Relaxed point defects in GaAlTe2 (Cm)

Each is one defect in a periodic cell, named by the atoms that it adds and removes. Nearby atoms may have rearranged, and its site needn't be the most stable one. Unless it was free, the lattice is the bulk crystal's, which may come from another functional.

Si in place of one Te atom (Al12Ga12SiTe23, charge -2), relaxed in r2SCAN+rVV10:
48
Lattice="-8.9125 6.1252 0.107 -2.792 4.0835 10.2507 8.9125 10.2087 -0.107" pbc="T T T"
Te 2.597 6.104 0.572
Te 2.616 10.208 0.565
Te 2.625 14.317 0.586
Te -6.301 8.149 0.699
Ga 0.869 4.036 0.821
Ga 0.889 8.165 0.806
Ga 0.917 12.29 0.805
Ga -8.035 6.122 0.929
Ga 3.403 10.236 3.145
Te -0.205 4.053 3.347
Ga -5.312 4.413 3.287
Si -3.567 6.084 3.256
Ga -5.314 7.78 3.286
Te -0.215 8.187 3.327
Ga -5.54 12.177 3.258
Te 5.128 12.248 3.265
Te -0.163 12.284 3.323
Te -3.798 10.16 3.368
Te -3.809 14.252 3.37
Te -0.176 16.335 3.351
Al 1.359 14.315 4.216
Al 1.172 6.117 4.273
Al -7.551 8.169 4.321
Al 1.209 10.221 4.268
Al -3.995 6.098 5.644
Al 4.902 12.273 5.857
Al -4.04 10.175 5.959
Al -4.039 14.283 5.978
Te 0.95 6.15 6.911
Te 0.964 10.24 6.903
Te 1.005 14.328 6.867
Te -2.628 4.103 6.964
Te -2.663 8.138 6.965
Te -7.911 8.167 6.973
Ga 2.69 8.179 7.028
Te -2.628 12.239 6.957
Ga 2.718 12.284 7.014
Te -2.621 16.323 6.951
Ga -6.079 6.143 7.053
Ga -6.211 10.209 7.136
Al 5.174 14.311 9.306
Al -3.764 8.163 9.418
Al -3.758 12.237 9.416
Al -3.73 16.337 9.418
Te 3.485 12.25 9.631
Te -5.449 6.125 9.726
Te -5.433 14.297 9.742
Te -5.46 10.215 9.753

Si in place of one Te atom (Al12Ga12SiTe23), relaxed in r2SCAN+rVV10:
48
Lattice="-8.9125 6.1252 0.107 -2.792 4.0835 10.2507 8.9125 10.2087 -0.107" pbc="T T T"
Te 2.63 10.186 0.528
Te 2.638 14.265 0.478
Te 2.619 6.124 0.561
Te -6.295 8.197 0.64
Ga 0.873 4.101 0.815
Ga 0.886 8.162 0.807
Ga 0.901 12.228 0.763
Ga -7.982 6.123 0.891
Ga 3.551 14.313 2.968
Ga 3.37 10.164 3.112
Ga -5.437 8.106 3.162
Ga -5.535 12.227 3.245
Te 5.146 12.185 3.242
Te -0.236 4.101 3.326
Te -0.25 8.161 3.33
Te -0.153 12.29 3.299
Te -0.143 16.347 3.297
Te -3.77 10.19 3.379
Te -3.772 14.256 3.367
Si -4.235 6.108 3.608
Al 1.332 14.326 4.186
Al 1.185 6.132 4.284
Al -7.651 8.207 4.318
Al 1.184 10.212 4.269
Al 4.928 12.236 5.86
Al -3.84 6.11 5.978
Al -4.008 10.199 5.997
Al -4.032 14.281 5.981
Te 1.071 14.342 6.817
Te 0.958 6.149 6.914
Te 0.966 10.259 6.902
Te -2.58 16.307 6.946
Te -2.536 4.033 6.992
Te -7.86 8.165 6.956
Te -2.562 8.195 7.019
Ga 2.691 8.192 7.028
Te -2.602 12.256 6.981
Ga 2.749 12.259 7.007
Ga -6.087 6.148 7.104
Ga -6.189 10.246 7.159
Al 5.189 14.282 9.316
Al -3.767 8.192 9.448
Al -3.765 12.253 9.431
Al -3.748 16.323 9.393
Te 3.485 12.25 9.624
Te -5.416 6.12 9.741
Te -5.454 14.301 9.741
Te -5.469 10.222 9.797

Si in place of one Te atom (Al12Ga12SiTe23, charge +2), relaxed in r2SCAN+rVV10:
48
Lattice="-8.9125 6.1252 0.107 -2.792 4.0835 10.2507 8.9125 10.2087 -0.107" pbc="T T T"
Ga 1.282 3.861 0.286
Te -6.08 7.929 0.502
Te 2.66 14.143 0.491
Te 2.528 9.979 0.632
Ga -7.975 5.986 0.8
Ga 0.89 12.144 0.818
Ga 0.69 8.061 1.038
Si 1.662 5.848 1.537
Te -0.105 4.29 3.001
Ga -5.446 8.12 3.127
Ga 3.4 14.249 3.067
Ga 3.336 10.205 3.181
Te 5.149 12.197 3.229
Te -0.165 16.4 3.207
Te -3.724 6.067 3.273
Te -3.742 10.208 3.316
Ga -5.412 12.225 3.286
Te -0.194 12.336 3.343
Te -3.809 14.278 3.41
Te -0.343 8.379 3.518
Al -7.648 8.241 4.224
Al 1.059 6.321 4.299
Al 1.236 14.38 4.269
Al 1.194 10.36 4.425
Al 4.891 12.229 5.845
Al -3.997 6.097 5.882
Al -3.935 10.239 5.973
Al -3.981 14.306 6.06
Te -2.526 8.138 6.82
Te -2.569 4.076 6.866
Te 1.057 6.142 6.883
Te -7.93 8.236 6.861
Te 0.996 14.365 6.903
Ga 2.726 8.264 7.05
Te -2.544 12.264 7.014
Ga 2.731 12.301 7.05
Te -2.56 16.355 6.968
Ga -6.172 6.174 7.056
Ga -6.133 10.183 7.076
Te 0.957 10.279 7.058
Al -3.698 8.133 9.229
Al 5.206 14.271 9.207
Al -3.774 12.234 9.428
Al -3.737 16.326 9.412
Te -5.363 6.127 9.683
Te -5.374 10.126 9.7
Te 3.51 12.262 9.651
Te -5.441 14.289 9.751

Si in place of one Te atom (Al12Ga12SiTe23, charge +1, atomic moments summing to 0.6 μB), relaxed in r2SCAN+rVV10:
48
Lattice="-8.9125 6.1252 0.107 -2.792 4.0835 10.2507 8.9125 10.2087 -0.107" pbc="T T T"
Te 2.632 6.124 0.538
Te 2.653 10.181 0.526
Te 2.647 14.275 0.473
Te -6.26 8.183 0.622
Ga 0.921 12.222 0.749
Ga 0.919 4.088 0.805
Ga 0.899 8.166 0.802
Ga -7.971 6.125 0.868
Ga 3.513 14.299 2.974
Ga 3.348 6.111 3.124
Ga 3.356 10.153 3.109
Ga -5.458 8.108 3.154
Te -0.244 4.097 3.304
Te -0.262 8.169 3.317
Te 5.103 12.198 3.26
Te -0.154 12.28 3.286
Te -0.174 16.341 3.268
Te -3.815 10.185 3.399
Te -3.796 14.247 3.372
Si -4.282 6.101 3.636
Al 1.283 14.328 4.196
Al 1.154 6.134 4.281
Al -7.697 8.191 4.303
Al 1.167 10.207 4.278
Al 4.929 12.237 5.88
Al -3.831 6.111 6.013
Al -3.99 10.208 6.022
Al -4.026 14.285 5.988
Te 1.074 14.348 6.823
Te 0.98 6.15 6.92
Te -7.847 8.173 6.942
Te 0.977 10.261 6.906
Te -2.574 16.311 6.947
Te -2.512 4.029 6.984
Te -2.532 8.197 7.016
Ga 2.703 8.2 7.041
Te -2.582 12.265 6.982
Ga 2.748 12.264 7.028
Ga -6.092 6.15 7.115
Ga -6.18 10.247 7.169
Al 5.191 14.28 9.297
Al -3.751 8.186 9.428
Al -3.757 12.264 9.418
Al -3.74 16.33 9.39
Te 3.496 12.254 9.638
Te -5.403 6.122 9.745
Te -5.429 10.217 9.813
Te -5.44 14.306 9.755

Si in place of one Te atom (Al12Ga12SiTe23, charge -1, atomic moments summing to 0.4 μB), relaxed in r2SCAN+rVV10:
48
Lattice="-8.9125 6.1252 0.107 -2.792 4.0835 10.2507 8.9125 10.2087 -0.107" pbc="T T T"
Te 2.624 14.274 0.511
Te 2.601 6.106 0.571
Te 2.613 10.181 0.553
Te -6.295 8.17 0.651
Ga 0.874 4.056 0.82
Ga 0.877 8.15 0.81
Ga 0.905 12.247 0.793
Ga -8.002 6.114 0.902
Ga 3.377 10.189 3.135
Ga 3.572 14.422 3.05
Ga -5.369 7.962 3.203
Te -0.213 4.054 3.339
Te -0.244 8.153 3.332
Ga -5.541 12.194 3.254
Te 5.144 12.187 3.25
Te -0.162 12.283 3.318
Te -0.153 16.326 3.317
Si -3.885 6.09 3.413
Te -3.774 10.184 3.375
Te -3.8 14.246 3.371
Al 1.353 14.308 4.197
Al 1.175 6.11 4.281
Al -7.591 8.166 4.316
Al 1.182 10.204 4.269
Al -3.915 6.1 5.826
Al 4.911 12.242 5.853
Al -4.022 10.182 5.981
Al -4.043 14.277 5.982
Te 1.042 14.33 6.835
Te 0.947 6.138 6.913
Te 0.962 10.242 6.904
Te -2.581 4.048 6.977
Te -7.893 8.16 6.958
Te -2.606 8.166 6.997
Ga 2.682 8.175 7.028
Te -2.622 12.246 6.974
Ga 2.732 12.262 7.01
Te -2.607 16.308 6.952
Ga -6.084 6.145 7.075
Ga -6.204 10.219 7.143
Al 5.18 14.288 9.308
Al -3.765 8.167 9.435
Al -3.771 12.236 9.427
Al -3.742 16.325 9.411
Te 3.48 12.243 9.628
Te -5.438 6.114 9.725
Te -5.449 14.293 9.741
Te -5.469 10.206 9.777
